Relaxed structures: V2Te3

One point defect at a time was put into V2Te3: Te-on-V antisite; V-on-Te antisite; Te interstitial. The perfect cell has 30 atoms. Its lattice was held, and the atoms relaxed.

V2Te3 (R-3c), spin-polarized, relaxed in PBEsol:
{"group": "R-3c", "cell": {"a": 6.658, "c": 17.678}, "sites": [["Te", "18e", 0, 0.3461, 0.25], ["V", "12c", 0, 0, 0.171]]}

A neutral Te-on-V antisite in V2Te3 (R-3c), 30-atom cell, spin-polarized, relaxed in PBEsol:
30
Lattice="-6.6579 0 0 3.329 -5.7659 0 0 0 17.6775" pbc="T T T"
V 0 -3.844 0.175
Te -4.342 -3.848 1.504
Te -1.155 -1.836 1.504
Te -4.49 -0.082 1.504
V 0 -3.844 2.863
V 0 0 3.022
Te 1.007 -5.765 4.37
Te -2.167 -3.756 4.37
Te 1.16 -2.012 4.37
V 0 0 5.7
V -3.329 -1.922 5.888
Te -1.188 -5.696 7.249
Te 2.198 -3.947 7.249
Te -1.01 -1.889 7.249
V -3.329 -1.922 8.515
V 0 -3.844 8.713
Te -2.099 -3.514 10.248
Te -5.322 -2.191 10.248
Te -2.566 -0.061 10.248
Te 0 0 11.415
V 0 -3.844 11.853
Te -1.034 -5.705 13.488
Te 2.129 -3.809 13.488
Te -1.095 -2.017 13.488
V -3.329 -1.922 14.901
V 0 0 14.884
Te 1.133 -5.688 16.329
Te -2.164 -3.903 16.329
Te 1.031 -1.941 16.329
V -3.329 -1.922 17.67

A neutral Te-on-V antisite in V2Te3 (R-3c), 30-atom cell, spin-polarized, relaxed in r2SCAN (doubtful):
30
Lattice="-6.8837 0 0 3.4419 -5.9615 0 0 0 18.087" pbc="T T T"
V 0 -3.974 0.106
V -3.442 -1.987 0.059
Te -4.541 -3.977 1.54
Te -1.169 -1.944 1.54
Te -4.616 -0.04 1.54
V 0 -3.974 2.989
V 0 0 3.027
Te 1.091 -5.958 4.465
Te -2.264 -3.928 4.465
Te 1.172 -2.037 4.465
V -3.442 -1.987 5.932
V 0 0 5.911
Te -1.182 -5.942 7.389
Te 2.295 -4.014 7.389
Te -1.113 -1.967 7.389
V 0 -3.974 8.817
V -3.442 -1.987 8.854
Te 0.845 -5.944 10.489
Te -2.128 -3.721 10.489
Te 1.283 -2.258 10.489
Te 0 0 11.717
V 0 -3.974 12.237
Te -1.149 -5.914 13.782
Te 2.255 -4 13.782
Te -1.106 -2.009 13.782
V -3.442 -1.987 15.165
V 0 0 15.306
Te 1.134 -5.931 16.7
Te -2.261 -3.979 16.7
Te 1.127 -2.014 16.7

A neutral V-on-Te antisite in V2Te3 (R-3c), 30-atom cell, spin-polarized, relaxed in PBEsol:
30
Lattice="-6.6579 0 0 3.329 -5.7659 0 0 0 17.6775" pbc="T T T"
V -0.019 -3.824 0.102
Te -4.377 -3.813 1.544
Te -1.173 -1.828 1.535
Te -4.51 -0.051 1.482
V -0.049 -3.806 2.912
V -6.625 -0.006 3.107
Te -2.358 -0.003 4.366
Te -2.166 -3.815 4.598
Te 1.1 -2.019 4.643
V -0.382 -0.259 6.037
V -2.939 -1.817 6.128
V -0.601 -2.02 7.125
Te -1.228 -5.743 7.275
Te 2.138 -3.836 7.385
V -3.144 -1.879 8.629
V -0.147 -3.918 8.904
Te 1.036 -1.824 10.044
Te -2.146 -0.053 10.244
Te -2.348 -3.786 10.306
V -0.004 -3.817 11.64
V 0.007 -0.019 11.822
Te 2.172 -3.763 13.213
Te -1.148 -1.987 13.23
Te -4.363 -0.003 13.208
V 3.312 -5.744 14.65
V -3.323 -1.913 14.79
Te 1.146 -5.679 16.224
Te -2.181 -3.905 16.199
Te 1.025 -1.911 16.203
V -3.323 -1.915 17.619

A neutral Te interstitial in V2Te3 (R-3c), 30-atom cell, spin-polarized, relaxed in PBEsol:
31
Lattice="-6.6579 0 0 3.329 -5.7659 0 0 0 17.6775" pbc="T T T"
Te 2.12 -3.874 1.248
Te -0.824 -1.551 1.214
Te -1.073 -5.743 1.443
V -0.276 -3.694 2.92
V -3.051 -5.336 3.085
Te -2.764 -2.604 3.239
Te 1.232 -5.488 4.351
Te 1.014 -1.813 4.463
Te -1.62 -4.059 5.254
V -3.252 -1.81 5.98
V -0.101 -0.015 6.045
Te 2.111 -3.828 7.442
Te -1.049 -1.834 7.616
Te -4.539 -0.054 7.675
V -3.313 -2.016 8.933
V -0.046 -3.823 9.058
Te -5.501 -1.868 10.443
Te -2.192 -0.085 10.395
Te -2.334 -3.877 10.462
V -0.007 -3.866 11.773
V -0.04 -0.027 11.944
Te 2.156 -3.749 13.28
Te -1.171 -2.029 13.289
Te -4.376 -0.005 13.293
V 3.278 -5.762 14.635
V -3.32 -1.915 14.796
Te 1.079 -5.611 16.095
Te -2.235 -3.919 16.16
Te 1.054 -1.882 16.152
V -0.127 -3.77 17.636
V -3.24 -1.849 17.576

A neutral Te interstitial in V2Te3 (R-3c), 30-atom cell, spin-polarized, relaxed in r2SCAN:
31
Lattice="-6.8837 0 0 3.4419 -5.9615 0 0 0 18.087" pbc="T T T"
Te 2.2 -4.059 1.183
Te -0.959 -1.738 1.333
Te -1.123 -5.877 1.465
V -3.275 -5.624 3.071
V -0.08 -3.876 3.065
Te -2.972 -2.783 3.277
Te 1.306 -5.752 4.565
Te -5.796 -1.834 4.594
Te -1.735 -4.131 5.336
V -3.356 -1.886 6.076
V -0.033 -0.026 6.297
Te 2.261 -3.916 7.632
Te -1.107 -1.903 7.827
Te -4.598 -0.047 7.804
V 0.021 -3.97 9.208
V -3.405 -2.044 9.196
Te -2.343 -3.999 10.678
Te -5.703 -1.955 10.669
Te -2.288 -0.038 10.681
V -0.036 -3.96 12.112
V -0.015 -0.012 12.147
Te -4.631 -3.9 13.543
Te -1.133 -5.933 13.616
Te -1.201 -2.018 13.599
V 3.367 -5.926 15.036
V -3.484 -1.979 15.062
Te 1.093 -5.845 16.501
Te -2.318 -3.96 16.478
Te 1.081 -1.919 16.524
V -0.149 -3.884 17.985
V -3.423 -1.904 18.007
